Relaxed structures from a DFT study of an O vacancy holding one H in amorphous In-Ga oxide (In:Ga = 1:5)

They can include metastable forms and reference structures, such as a clean host or a free molecule. Learned potentials proposed many of the starting structures, and made any amorphous part.

A periodic cell (Ga60HIn12O107, charge +1), relaxed in r2SCAN:
180
Lattice="13.0567 0 0 0 13.0567 0 0 0 13.0567" pbc="T T T"
Ga 11.433 1.082 0.058
O 5.22 10.649 0.089
O 12.555 10.279 0.179
O 12.619 2.482 0.277
Ga 9.614 5.287 0.372
In 1.12 11.534 0.536
O 1.75 0.495 0.627
O 6.062 5.579 0.56
In 7.205 10.414 0.608
Ga 6.34 1.333 0.812
Ga 12.198 4.167 0.839
O 4.609 0.461 0.923
O 12.88 7.446 0.905
O 9.902 8.62 0.942
Ga 2.323 4.041 1.168
O 3.341 5.524 1.192
Ga 3.025 8.718 1.535
O 10.893 0.243 1.587
O 0.66 4.829 1.569
Ga 9.649 11.881 1.57
Ga 3.052 1.077 1.755
O 10.669 4.446 1.818
O 8.661 6.172 1.833
In 11.698 9.21 1.813
O 4.589 7.833 1.876
O 2.316 10.327 1.889
Ga 6.822 5.547 2.216
O 7.374 9.041 2.224
O 7.913 11.989 2.177
O 3.039 2.796 2.317
Ga 8.872 7.944 2.339
Ga 0.533 6.597 2.366
O 6.718 1.54 2.571
O 2.088 7.543 2.635
O 10.753 10.922 2.651
O 0.352 11.706 2.753
O 7.667 4.024 2.866
Ga 3.456 6.302 2.879
Ga 5.88 8.358 3.076
Ga 11.806 12.522 3.161
O 5.156 4.605 3.341
O 12.97 8.8 3.424
Ga 1.182 10.167 3.372
O 2.704 0.325 3.452
In 9.565 4.498 3.531
Ga 7.186 13.004 3.483
O 6.645 6.754 3.629
O 12.679 1.236 3.665
Ga 6.319 3.056 3.706
O 2.347 4.962 3.682
O 10.115 8.02 3.66
O 5.539 12.227 3.775
O 12.986 6.162 4.063
Ga 3.47 3.536 4.167
O 5.061 9.424 4.3
Ga 4.303 0.407 4.392
Ga 1.291 1.113 4.416
O 4.778 2.151 4.443
O 4.059 7 4.497
O 9.776 2.622 4.55
O 10.767 12.934 4.673
Ga 0.848 4.519 4.773
Ga 11.43 1.86 4.913
Ga 5.391 5.743 4.916
O 2.178 9.87 4.853
O 1.841 2.791 4.963
O 12.164 3.788 5.014
O 7.713 0.635 5.109
Ga 12.743 7.712 5.066
Ga 3.609 8.642 5.325
Ga 9.982 8.781 5.29
Ga 5.241 11.001 5.262
O 6.921 3.367 5.503
O 9.56 5.34 5.459
Ga 8.407 2.27 5.716
O 9.207 10.382 5.677
O 4.308 4.417 5.779
O 11.765 9.136 5.777
O 1.055 0.006 5.911
O 4.168 12.55 5.942
H 1.224 7.714 5.959
Ga 10.086 11.977 6.062
Ga 11.253 4.897 6.238
O 6.805 11.056 6.176
O 6.414 6.322 6.348
In 2.304 11.417 6.414
O 1.583 4.979 6.507
O 8.773 7.951 6.518
O 4.007 10.08 6.503
Ga 8.272 6.121 6.614
O 11.983 6.581 6.572
O 11.554 1.415 6.739
Ga 5.279 3.131 6.723
O 3.61 7.484 7.02
Ga 7.831 9.644 6.957
In 6.987 12.928 7.012
Ga 1.934 6.7 7.071
Ga 0.13 0.737 7.345
O 3.642 2.295 7.257
Ga 2.282 3.501 7.42
Ga 12.165 10.012 7.393
O 9.002 12.789 7.377
O 8.907 2.442 7.521
O 11.172 11.527 7.541
O 6.226 1.685 7.625
Ga 5.434 7.307 7.58
O 0.898 10.256 7.561
O 6.212 8.955 7.654
O 0.848 2.417 7.827
O 11.32 4.163 7.867
Ga 10.715 2.487 8.094
O 8.295 5.072 8.133
O 5.814 4.053 8.333
Ga 12.091 6.982 8.407
O 3.025 12.07 8.384
In 4.214 0.731 8.523
Ga 7.485 3.199 8.528
O 11.407 8.72 8.524
In 4.612 10.242 8.45
O 8.813 10.16 8.53
O 5.693 12.159 8.544
O 0.906 6.724 8.648
Ga 9.541 11.849 8.864
O 0.375 12.897 8.897
O 2.562 4.264 9.212
O 5.529 6.892 9.335
Ga 9.755 8.844 9.418
In 1.543 11.03 9.457
O 11.661 1.764 9.56
Ga 0.254 2.617 9.552
O 10.935 6.369 9.691
O 3.073 9.631 9.744
Ga 5.452 5.12 9.775
O 8.233 7.813 9.772
Ga 1.445 5.541 10
In 8.779 5.805 10.024
O 8.03 12.325 10.146
O 4.485 2.038 10.193
O 0.018 4.333 10.241
Ga 6.36 11.722 10.233
O 7.563 2.314 10.253
O 9.868 3.891 10.311
O 5.793 9.983 10.279
Ga 12.19 12.84 10.264
O 10.444 12.316 10.382
O 12.883 11.035 10.545
O 1.605 1.95 10.614
Ga 11.399 4.875 10.678
Ga 6.605 8.285 10.677
Ga 3.161 3.201 10.839
O 6.988 4.988 10.805
O 0.047 8.173 11.088
O 10.382 9.248 11.124
Ga 6.042 1.556 11.167
O 4.341 4.681 11.185
O 5.209 12.821 11.17
Ga 8.986 2.763 11.44
Ga 12.176 9.659 11.492
In 3.907 9.537 11.638
O 1.921 6.061 11.669
O 5.137 7.851 11.743
Ga 8.944 12.763 11.694
O 12.729 0.312 12.008
O 9.893 1.307 12.121
O 9.184 6.486 12.065
O 7.619 9.008 12.152
O 2.762 11.373 12.173
Ga 9.295 8.298 12.293
Ga 1.077 1.689 12.396
Ga 0.951 7.461 12.442
O 7.307 0.609 12.478
Ga 6.708 4.329 12.495
O 11.339 5 12.508
In 4.117 6.306 12.55
O 5.817 2.704 12.7
O 2.388 3.09 12.652
Ga 4.333 12.203 12.705
O 8.489 3.829 12.89
O 2.629 8.29 12.854
O 9.054 11.403 12.95

A periodic cell (Ga60HIn12O107, charge +1), relaxed in HSE06:
180
Lattice="13.0567 0 0 0 13.0567 0 0 0 13.0567" pbc="T T T"
Ga 11.43 1.102 0.08
O 5.294 10.657 0.119
O 12.62 10.31 0.177
O 12.616 2.49 0.317
Ga 9.589 5.282 0.391
O 6.068 5.603 0.506
O 1.759 0.491 0.612
In 1.194 11.527 0.579
Ga 6.362 1.358 0.799
In 7.234 10.476 0.764
O 4.632 0.481 0.947
Ga 12.182 4.176 0.859
O 12.957 7.481 0.894
O 9.983 8.589 1.034
Ga 2.319 4.076 1.132
O 3.343 5.555 1.129
O 0.655 4.856 1.546
Ga 3.08 8.705 1.524
O 10.918 0.261 1.613
Ga 9.701 11.901 1.577
Ga 3.055 1.122 1.722
O 10.649 4.442 1.836
O 8.653 6.189 1.814
O 4.651 7.846 1.829
In 11.774 9.246 1.79
O 2.338 10.291 1.906
Ga 6.827 5.542 2.17
O 7.975 11.981 2.218
O 3.03 2.834 2.278
O 7.409 9.05 2.316
Ga 0.57 6.617 2.368
Ga 8.892 7.93 2.403
O 6.775 1.536 2.555
O 2.134 7.545 2.627
O 10.8 10.925 2.64
O 7.676 4.024 2.833
Ga 3.493 6.28 2.836
O 0.378 11.681 2.766
Ga 5.884 8.325 3.1
Ga 11.839 12.512 3.182
O 5.186 4.608 3.27
O 2.706 0.351 3.403
O 12.973 8.784 3.421
Ga 1.2 10.138 3.378
In 9.546 4.456 3.548
Ga 7.227 13.018 3.49
O 6.693 6.73 3.611
O 12.683 1.219 3.676
Ga 6.322 3.054 3.667
O 2.366 4.98 3.67
O 10.081 7.96 3.761
O 5.599 12.228 3.792
O 12.997 6.163 4.049
Ga 3.468 3.532 4.144
Ga 4.311 0.388 4.332
O 4.768 2.134 4.347
O 5.026 9.441 4.258
Ga 1.305 1.109 4.403
O 4.157 7.017 4.402
O 9.776 2.605 4.585
O 10.799 12.903 4.696
Ga 0.851 4.519 4.756
Ga 11.433 1.846 4.913
O 1.828 2.801 4.901
Ga 5.428 5.725 4.863
O 2.171 9.857 4.865
O 12.159 3.791 5.015
O 7.808 0.549 5.123
Ga 12.685 7.699 5.058
Ga 3.597 8.64 5.284
Ga 9.948 8.811 5.329
Ga 5.216 10.982 5.252
O 6.93 3.296 5.46
O 9.523 5.314 5.468
Ga 8.396 2.215 5.735
O 4.373 4.388 5.71
O 9.162 10.392 5.722
O 11.74 9.133 5.792
O 4.099 12.484 5.834
O 1.07 0.021 5.906
H 1.127 7.748 5.968
Ga 10.067 11.971 6.075
Ga 11.228 4.884 6.23
O 6.401 6.304 6.337
O 6.734 10.935 6.258
In 2.306 11.399 6.406
O 1.583 4.984 6.491
O 4.019 10.058 6.519
Ga 8.252 6.146 6.597
O 11.934 6.571 6.571
O 8.753 7.958 6.561
O 11.558 1.408 6.736
Ga 5.296 3.071 6.68
O 3.51 7.505 6.849
Ga 1.868 6.717 7.046
Ga 7.782 9.568 7.042
In 6.99 12.826 7
O 3.592 2.365 7.242
Ga 0.154 0.757 7.334
O 5.981 1.451 7.388
Ga 12.153 10.011 7.4
O 8.992 12.796 7.398
O 8.88 2.462 7.544
Ga 2.245 3.532 7.459
Ga 5.284 7.202 7.546
O 0.88 10.281 7.563
O 11.135 11.502 7.561
O 0.806 2.449 7.835
O 6.185 8.791 7.794
O 11.268 4.159 7.859
Ga 10.722 2.466 8.074
O 8.33 5.2 8.186
O 5.932 3.886 8.297
O 2.984 12.144 8.325
In 4.212 0.746 8.423
Ga 12.053 6.971 8.402
In 4.675 10.194 8.449
O 11.391 8.717 8.537
Ga 7.685 3.423 8.628
O 0.868 6.704 8.634
O 8.796 10.155 8.574
O 5.678 12.096 8.564
Ga 9.535 11.854 8.877
O 0.339 12.921 8.888
O 4.761 6.521 9.084
O 2.523 4.227 9.257
In 1.559 11.089 9.417
Ga 9.774 8.877 9.475
O 11.632 1.793 9.57
Ga 0.23 2.633 9.567
Ga 5.334 4.962 9.683
O 10.914 6.385 9.714
O 3.12 9.739 9.749
O 8.209 7.896 9.892
Ga 1.445 5.549 9.993
O 4.469 2.017 10.15
In 8.759 5.895 10.111
O 13.047 4.358 10.241
Ga 6.357 11.791 10.25
O 8.039 12.354 10.159
O 7.568 2.362 10.259
O 9.796 3.936 10.318
Ga 12.185 12.855 10.273
O 5.847 10.046 10.365
O 10.448 12.312 10.39
O 12.933 11.069 10.549
O 1.563 1.944 10.627
Ga 11.365 4.871 10.677
O 6.919 5.044 10.705
Ga 3.137 3.148 10.851
Ga 6.748 8.498 10.915
Ga 6.028 1.589 11.145
O 0.106 8.206 11.097
O 4.375 4.57 11.231
O 10.437 9.253 11.172
O 5.232 12.862 11.221
Ga 8.972 2.77 11.467
Ga 12.245 9.691 11.493
O 1.96 6.081 11.641
O 5.177 7.828 11.582
In 3.947 9.551 11.625
Ga 8.95 12.783 11.709
O 12.699 0.35 12.006
O 9.901 1.333 12.135
O 9.205 6.531 12.105
O 2.833 11.353 12.244
Ga 1.048 1.686 12.407
Ga 6.646 4.356 12.404
Ga 1.015 7.48 12.434
Ga 9.394 8.324 12.389
O 7.719 9.055 12.367
O 7.34 0.651 12.476
O 11.297 4.957 12.512
In 4.15 6.3 12.466
O 5.822 2.708 12.683
O 2.362 3.076 12.65
Ga 4.392 12.2 12.749
O 2.711 8.287 12.831
O 8.433 3.883 12.851
O 9.073 11.444 12.977

A periodic cell (Ga60HIn12O107, net moment 1 μB), relaxed in r2SCAN:
180
Lattice="13.0567 0 0 0 13.0567 0 0 0 13.0567" pbc="T T T"
Ga 11.422 1.069 0.057
O 12.555 10.264 0.144
O 5.189 10.615 0.064
O 12.62 2.456 0.289
Ga 9.589 5.265 0.401
In 1.106 11.539 0.52
O 1.792 0.489 0.648
O 6.066 5.553 0.569
In 7.179 10.392 0.591
Ga 6.315 1.322 0.788
O 4.604 0.428 0.929
Ga 12.175 4.129 0.874
O 12.804 7.408 0.921
O 9.842 8.652 0.936
Ga 2.309 4.006 1.191
O 3.368 5.456 1.217
O 10.823 0.308 1.604
O 0.637 4.793 1.609
Ga 2.992 8.778 1.553
Ga 9.602 11.917 1.565
Ga 3.072 1.025 1.831
O 8.652 6.174 1.828
O 4.546 7.829 1.842
In 11.65 9.243 1.773
O 10.661 4.43 1.862
O 2.411 10.437 1.959
Ga 6.84 5.507 2.224
O 7.343 9.029 2.212
O 7.856 11.973 2.158
O 2.998 2.761 2.354
Ga 0.499 6.562 2.358
Ga 8.854 7.943 2.353
O 6.691 1.539 2.546
O 2.056 7.516 2.535
O 10.74 10.979 2.618
O 0.366 11.866 2.651
O 7.717 4.006 2.892
Ga 3.429 6.314 2.86
Ga 5.851 8.322 3.043
Ga 11.787 12.573 3.137
O 5.209 4.58 3.326
O 13.003 9.088 3.283
Ga 1.264 10.414 3.437
Ga 7.111 12.989 3.451
O 2.734 0.343 3.572
In 9.604 4.479 3.599
O 6.663 6.75 3.614
O 10.138 8.014 3.626
O 12.675 1.305 3.687
Ga 6.349 3.043 3.715
O 2.349 4.974 3.693
O 5.446 12.208 3.731
Ga 3.471 3.551 4.189
O 0.075 6.384 4.16
O 4.999 9.386 4.252
Ga 1.288 1.195 4.446
O 4.788 2.178 4.441
Ga 4.335 0.434 4.528
O 4.094 6.949 4.471
O 9.792 2.599 4.597
O 10.805 12.928 4.699
Ga 0.866 4.633 4.847
Ga 5.436 5.72 4.894
Ga 0.187 8.123 4.896
O 1.895 9.207 4.851
Ga 11.447 1.877 4.964
O 1.846 2.856 5.021
O 12.18 3.891 5.048
O 7.673 0.644 5.05
Ga 5.275 10.965 5.197
Ga 3.605 8.546 5.331
Ga 10.126 8.643 5.321
O 6.949 3.361 5.518
O 9.572 5.306 5.511
Ga 8.411 2.229 5.747
O 9.327 10.269 5.676
O 4.341 4.431 5.772
O 11.894 9.107 5.765
O 1.065 0.131 5.961
O 6.887 10.986 6.022
Ga 10.075 11.926 6.036
O 4.658 12.751 6.143
O 6.437 6.305 6.347
O 3.883 10.191 6.32
In 2.072 11.339 6.301
Ga 11.278 4.937 6.351
H 1.063 7.704 6.364
O 8.809 7.904 6.525
O 1.633 5.016 6.578
Ga 8.29 6.084 6.644
Ga 5.296 3.144 6.727
O 11.892 6.587 6.749
O 11.547 1.431 6.781
Ga 7.867 9.607 6.88
In 6.867 12.889 6.898
O 3.628 7.502 7.045
O 3.647 2.323 7.249
Ga 1.921 6.719 7.233
O 8.914 12.728 7.3
Ga 0.125 0.785 7.395
Ga 12.105 9.976 7.416
O 8.916 2.409 7.55
Ga 2.28 3.509 7.457
O 6.144 8.987 7.519
O 6.269 1.705 7.633
Ga 5.457 7.299 7.568
O 0.837 10.227 7.591
O 11.135 11.514 7.553
O 0.846 2.447 7.889
O 11.347 4.122 7.956
Ga 10.7 2.472 8.154
O 8.293 5.035 8.16
O 2.97 12.039 8.23
O 5.803 4.061 8.344
In 4.539 10.255 8.332
In 4.214 0.677 8.389
Ga 7.461 3.148 8.53
Ga 12.08 6.972 8.51
O 8.756 10.144 8.507
O 5.684 12.1 8.53
O 11.369 8.722 8.584
O 0.911 6.687 8.81
Ga 9.48 11.848 8.82
O 0.366 12.903 8.922
O 2.548 4.236 9.276
O 5.552 6.896 9.328
Ga 9.7 8.855 9.425
In 1.526 11.071 9.437
O 11.668 1.734 9.609
Ga 0.255 2.604 9.616
O 3.045 9.655 9.687
Ga 5.456 5.12 9.787
O 10.927 6.349 9.798
O 8.207 7.788 9.767
In 8.787 5.785 10.041
O 4.471 1.967 10.146
Ga 1.448 5.495 10.123
O 7.993 12.29 10.139
O 5.739 9.921 10.213
Ga 6.333 11.65 10.209
O 7.544 2.298 10.263
O 9.854 3.85 10.337
O 10.402 12.314 10.341
Ga 12.158 12.825 10.276
O 0.025 4.286 10.374
O 12.846 11.013 10.51
O 1.611 1.894 10.645
Ga 11.384 4.829 10.721
Ga 6.556 8.248 10.658
Ga 3.184 3.146 10.838
O 6.984 4.992 10.822
Ga 6.022 1.507 11.136
O 13.05 8.133 11.113
O 10.333 9.252 11.134
O 4.348 4.658 11.193
O 5.218 12.766 11.176
Ga 8.955 2.734 11.463
Ga 12.143 9.642 11.466
In 3.866 9.525 11.592
O 5.074 7.823 11.731
Ga 8.924 12.744 11.669
O 1.934 6.08 11.77
O 12.724 0.266 12.039
O 9.889 1.281 12.107
O 9.157 6.465 12.088
O 7.574 8.986 12.129
O 2.733 11.377 12.137
Ga 9.254 8.277 12.293
Ga 1.094 1.668 12.428
O 7.308 0.617 12.464
Ga 6.682 4.299 12.491
Ga 0.919 7.491 12.489
O 11.297 4.947 12.55
In 4.117 6.272 12.588
O 5.777 2.678 12.668
O 2.38 3.095 12.652
Ga 4.309 12.179 12.702
O 8.46 3.801 12.913
O 2.544 8.412 12.869
O 9.029 11.405 12.945

A periodic cell (Ga60HIn12O107, net moment 1 μB), relaxed in HSE06:
180
Lattice="13.0567 0 0 0 13.0567 0 0 0 13.0567" pbc="T T T"
Ga 11.409 1.076 0.057
O 12.592 10.279 0.142
O 5.23 10.623 0.053
O 12.605 2.457 0.313
Ga 9.583 5.268 0.406
O 1.778 0.49 0.646
O 6.057 5.541 0.57
In 7.195 10.379 0.596
In 1.149 11.524 0.561
Ga 6.318 1.329 0.787
O 4.604 0.442 0.932
Ga 12.164 4.125 0.903
O 12.827 7.422 0.92
O 9.867 8.643 0.937
Ga 2.31 4.022 1.182
O 3.363 5.477 1.201
O 10.823 0.304 1.601
O 0.635 4.798 1.606
Ga 2.997 8.771 1.554
Ga 9.6 11.924 1.563
In 11.672 9.258 1.749
Ga 3.065 1.043 1.814
O 8.629 6.189 1.799
O 10.652 4.449 1.885
O 4.551 7.841 1.857
O 2.417 10.42 1.99
Ga 6.84 5.515 2.223
O 7.348 9.028 2.215
O 7.864 11.97 2.163
O 2.999 2.774 2.333
Ga 8.86 7.944 2.346
Ga 0.507 6.563 2.355
O 6.709 1.54 2.54
O 2.061 7.51 2.526
O 10.749 10.978 2.59
O 0.368 11.843 2.667
O 7.717 4.018 2.901
Ga 3.432 6.315 2.857
Ga 5.854 8.329 3.053
Ga 11.789 12.559 3.132
O 5.215 4.58 3.322
O 12.988 9.083 3.283
Ga 7.113 12.988 3.446
Ga 1.263 10.39 3.457
O 2.737 0.361 3.553
In 9.598 4.446 3.613
O 6.653 6.75 3.611
O 10.107 7.997 3.641
O 12.673 1.284 3.692
Ga 6.346 3.045 3.71
O 2.358 4.973 3.686
O 5.456 12.2 3.732
Ga 3.475 3.548 4.178
O 0.088 6.38 4.153
O 5.004 9.379 4.274
Ga 1.291 1.194 4.439
O 4.784 2.168 4.407
Ga 4.336 0.426 4.507
O 4.095 6.949 4.468
O 9.793 2.584 4.61
O 10.806 12.904 4.698
Ga 0.876 4.624 4.843
O 1.886 9.17 4.846
Ga 5.433 5.723 4.888
Ga 0.172 8.111 4.89
Ga 11.441 1.847 4.957
O 1.848 2.856 4.991
O 12.19 3.889 5.041
O 7.679 0.621 5.052
Ga 5.269 10.963 5.205
Ga 3.597 8.541 5.337
Ga 10.104 8.638 5.321
O 6.945 3.331 5.511
O 9.57 5.298 5.505
Ga 8.404 2.206 5.749
O 9.304 10.26 5.674
O 4.358 4.414 5.755
O 11.877 9.082 5.766
O 1.078 0.154 5.965
Ga 10.057 11.912 6.034
O 6.868 10.976 6.053
O 4.656 12.743 6.122
Ga 11.283 4.931 6.333
O 6.434 6.299 6.347
O 3.872 10.188 6.33
In 2.077 11.358 6.297
H 1.063 7.719 6.384
O 8.797 7.896 6.53
O 1.655 5.008 6.573
Ga 8.288 6.076 6.643
Ga 5.3 3.143 6.73
O 11.912 6.569 6.746
O 11.558 1.427 6.771
Ga 7.859 9.597 6.896
In 6.856 12.881 6.896
O 3.627 7.488 7.041
Ga 1.916 6.711 7.23
O 3.648 2.335 7.259
O 8.899 12.712 7.3
Ga 0.139 0.805 7.394
Ga 12.095 9.965 7.405
O 8.911 2.396 7.547
Ga 2.281 3.516 7.483
O 6.134 8.982 7.534
O 11.112 11.49 7.542
O 6.263 1.693 7.625
Ga 5.454 7.294 7.569
O 0.822 10.255 7.573
O 0.841 2.463 7.902
O 11.325 4.116 7.933
Ga 10.702 2.466 8.13
O 8.289 5.034 8.163
O 2.957 12.069 8.214
O 5.812 4.046 8.349
In 4.54 10.264 8.329
In 4.21 0.686 8.386
Ga 7.467 3.139 8.529
Ga 12.079 6.958 8.501
O 8.766 10.129 8.512
O 5.664 12.107 8.534
O 11.371 8.709 8.576
O 0.91 6.677 8.808
Ga 9.475 11.838 8.816
O 0.35 12.912 8.914
O 2.535 4.237 9.292
O 5.559 6.882 9.322
Ga 9.713 8.848 9.435
In 1.512 11.09 9.402
O 11.659 1.745 9.59
Ga 0.236 2.622 9.622
O 3.055 9.72 9.698
Ga 5.471 5.114 9.786
O 10.926 6.346 9.791
O 8.216 7.789 9.79
In 8.784 5.785 10.037
Ga 1.439 5.5 10.131
O 7.989 12.272 10.142
O 4.457 1.955 10.152
O 5.745 9.926 10.217
Ga 6.323 11.658 10.209
O 7.541 2.302 10.264
O 10.396 12.326 10.327
Ga 12.15 12.838 10.271
O 9.853 3.871 10.366
O 0.007 4.304 10.376
O 12.86 11.033 10.51
O 1.587 1.914 10.654
Ga 6.564 8.26 10.672
Ga 3.175 3.143 10.841
Ga 11.375 4.851 10.753
O 6.99 4.99 10.827
Ga 6.018 1.514 11.138
O 0.01 8.152 11.122
O 10.354 9.248 11.14
O 4.348 4.657 11.18
O 5.228 12.775 11.186
Ga 8.951 2.739 11.465
Ga 12.164 9.661 11.464
In 3.87 9.537 11.595
O 5.061 7.828 11.718
Ga 8.915 12.747 11.664
O 1.945 6.102 11.761
O 12.701 0.306 12.02
O 9.878 1.283 12.107
O 9.184 6.461 12.078
O 7.587 8.968 12.147
O 2.766 11.372 12.195
Ga 9.272 8.269 12.293
Ga 1.074 1.673 12.433
O 7.307 0.63 12.463
Ga 6.689 4.3 12.494
Ga 0.937 7.508 12.49
O 11.298 4.947 12.578
In 4.13 6.262 12.57
O 5.785 2.681 12.665
O 2.368 3.099 12.651
Ga 4.341 12.18 12.716
O 8.461 3.802 12.917
O 2.549 8.438 12.87
O 9.015 11.417 12.948

A periodic cell (Ga60HIn12O107, charge -1), relaxed in r2SCAN:
180
Lattice="13.0567 0 0 0 13.0567 0 0 0 13.0567" pbc="T T T"
O 5.156 10.615 0.044
Ga 11.428 1.033 0.056
O 12.528 10.23 0.078
O 12.632 2.417 0.287
Ga 9.601 5.254 0.41
In 1.045 11.586 0.37
O 1.888 0.5 0.583
O 6.092 5.576 0.58
In 7.132 10.361 0.586
Ga 6.331 1.316 0.79
O 4.633 0.413 0.93
Ga 12.182 4.092 0.868
O 12.746 7.397 0.925
O 9.835 8.667 0.941
Ga 2.341 4.022 1.2
O 3.422 5.455 1.252
O 10.716 0.362 1.599
O 0.644 4.769 1.594
Ga 2.904 8.856 1.578
Ga 9.538 11.922 1.561
Ga 3.103 1.024 1.833
O 8.682 6.155 1.844
In 11.66 9.286 1.763
O 10.686 4.409 1.875
O 4.48 7.916 1.873
O 2.335 10.533 1.898
Ga 6.865 5.476 2.235
O 7.322 8.996 2.2
O 7.792 11.955 2.153
O 3.026 2.767 2.35
Ga 0.452 6.521 2.337
Ga 8.855 7.938 2.355
O 0.237 12.007 2.366
O 1.994 7.497 2.452
O 6.686 1.518 2.554
O 10.693 11.006 2.604
O 7.751 3.972 2.891
Ga 3.388 6.371 2.866
Ga 5.832 8.299 3.065
Ga 11.729 12.629 3.083
O 5.256 4.538 3.33
O 13.046 9.253 3.258
Ga 1.191 10.739 3.391
Ga 7.066 12.963 3.466
O 2.738 0.369 3.572
In 9.626 4.47 3.61
O 6.694 6.733 3.606
O 10.139 8.006 3.627
O 12.691 1.316 3.717
Ga 6.372 3.016 3.726
O 2.351 4.992 3.695
O 5.399 12.192 3.761
O 0.043 6.397 4.144
Ga 3.494 3.568 4.184
O 4.162 6.921 4.442
O 5.076 9.332 4.358
Ga 1.306 1.213 4.483
O 4.794 2.173 4.46
Ga 4.313 0.437 4.579
O 9.822 2.591 4.618
O 10.819 12.927 4.701
Ga 0.249 8.17 4.787
Ga 0.88 4.649 4.871
Ga 5.479 5.697 4.887
O 1.963 8.873 4.889
O 7.679 0.65 5.037
Ga 11.473 1.874 4.999
O 1.863 2.884 5.02
O 12.195 3.9 5.083
Ga 5.248 10.96 5.241
Ga 10.144 8.61 5.332
Ga 3.657 8.477 5.389
O 6.973 3.365 5.521
O 9.564 5.277 5.525
O 11.919 9.063 5.745
O 9.341 10.247 5.668
Ga 8.428 2.225 5.754
O 4.363 4.434 5.768
In 1.817 11.081 5.875
O 1.202 0.162 6.006
O 6.901 11.002 5.996
Ga 10.087 11.905 6.025
O 4.713 12.792 6.189
O 3.786 10.246 6.288
Ga 11.264 4.914 6.392
O 6.448 6.31 6.359
H 0.892 7.701 6.541
O 8.801 7.901 6.529
O 1.648 5.038 6.598
Ga 5.309 3.157 6.739
Ga 8.298 6.08 6.656
O 11.605 1.4 6.803
O 11.775 6.582 6.809
Ga 7.848 9.611 6.858
In 6.885 12.902 6.894
O 3.645 7.455 7.073
O 3.664 2.358 7.282
Ga 1.882 6.764 7.258
O 8.937 12.728 7.289
Ga 0.218 0.782 7.395
Ga 12.102 9.938 7.396
Ga 2.298 3.543 7.491
O 6.101 9.022 7.489
O 0.825 10.276 7.524
O 11.13 11.476 7.546
O 6.305 1.736 7.635
O 8.945 2.398 7.554
Ga 5.469 7.314 7.584
O 0.869 2.466 7.913
O 11.37 4.077 7.989
Ga 10.729 2.422 8.167
O 8.314 5.027 8.171
In 4.468 10.335 8.305
In 4.239 0.691 8.4
O 5.818 4.084 8.354
O 3.08 12.063 8.405
Ga 7.482 3.156 8.531
Ga 12.08 6.96 8.549
O 8.742 10.139 8.491
O 5.751 12.114 8.521
O 11.375 8.72 8.605
Ga 9.491 11.833 8.808
O 0.891 6.644 8.861
O 0.385 12.917 8.938
O 2.559 4.25 9.317
O 5.587 6.908 9.343
Ga 9.681 8.849 9.408
In 1.546 11.086 9.363
O 11.679 1.714 9.648
Ga 0.264 2.587 9.634
O 3.001 9.578 9.639
Ga 5.468 5.13 9.803
O 10.921 6.327 9.825
O 8.197 7.781 9.758
In 8.791 5.784 10.059
O 8.012 12.275 10.138
O 4.493 1.99 10.165
Ga 1.442 5.488 10.18
O 5.709 9.928 10.199
Ga 6.344 11.642 10.198
O 7.553 2.3 10.26
O 10.421 12.281 10.335
Ga 12.177 12.792 10.279
O 9.843 3.838 10.353
O 0.033 4.257 10.422
O 12.874 10.979 10.475
Ga 6.53 8.256 10.645
O 1.627 1.887 10.66
Ga 11.382 4.795 10.72
O 6.995 4.988 10.836
Ga 3.207 3.162 10.852
Ga 6.039 1.519 11.144
O 13.013 8.071 11.11
O 10.311 9.246 11.116
O 4.364 4.684 11.216
O 5.27 12.779 11.195
Ga 12.132 9.608 11.411
Ga 8.95 2.716 11.481
In 3.816 9.527 11.551
O 5.047 7.842 11.732
Ga 8.937 12.734 11.661
O 1.932 6.089 11.823
O 12.749 0.197 12.074
O 9.927 1.264 12.068
O 9.164 6.466 12.106
O 7.56 8.974 12.117
O 2.73 11.4 12.06
Ga 9.249 8.281 12.299
Ga 1.129 1.687 12.438
O 7.363 0.675 12.464
Ga 6.682 4.305 12.506
Ga 0.896 7.508 12.513
O 2.384 3.141 12.646
O 11.293 4.91 12.555
In 4.111 6.3 12.614
O 5.778 2.684 12.685
Ga 4.291 12.187 12.681
O 8.463 3.793 12.926
O 2.499 8.46 12.875
O 8.986 11.398 12.941
